Relaxed surfaces of LaBiSe (P4/nmm)

Miller indices refer to the conventional cell with roughly a = 4.4 Å, c = 9.3 Å. A slab's termination, or an adsorbate's site, needn't be the most stable one. Unless it was free, the lattice is the bulk crystal's, which may come from another functional.

A (111) slab with H2O added as an adsorbate (Bi6H2La6OSe6), relaxed in r2SCAN with the first 10 atoms held:
21
Lattice="6.1793 0 0 3.0897 9.8532 0 0 0 22.6562" pbc="T T F"
Se 3.09 2.782 6.782
La 6.179 2.224 6.924
Bi 4.619 8.808 7.064
Bi 7.74 8.808 7.064
Se 6.179 5.034 7.642
La 3.09 5.639 7.806
La 3.09 1.17 9.478
Se 6.179 1.825 9.773
Bi 4.639 7.916 10.078
Bi 7.72 7.916 10.078
Se 3.092 4.155 10.382
La 6.186 4.789 10.689
La 6.174 0.314 12.36
Se 3.08 0.929 12.51
Bi 4.616 7.017 13.11
Bi 7.747 7.023 13.099
La 3.13 3.748 13.284
Se 6.148 3.166 13.398
H 7.348 4.053 15.322
O 2.076 4.288 15.62
H 2.034 5.223 15.854
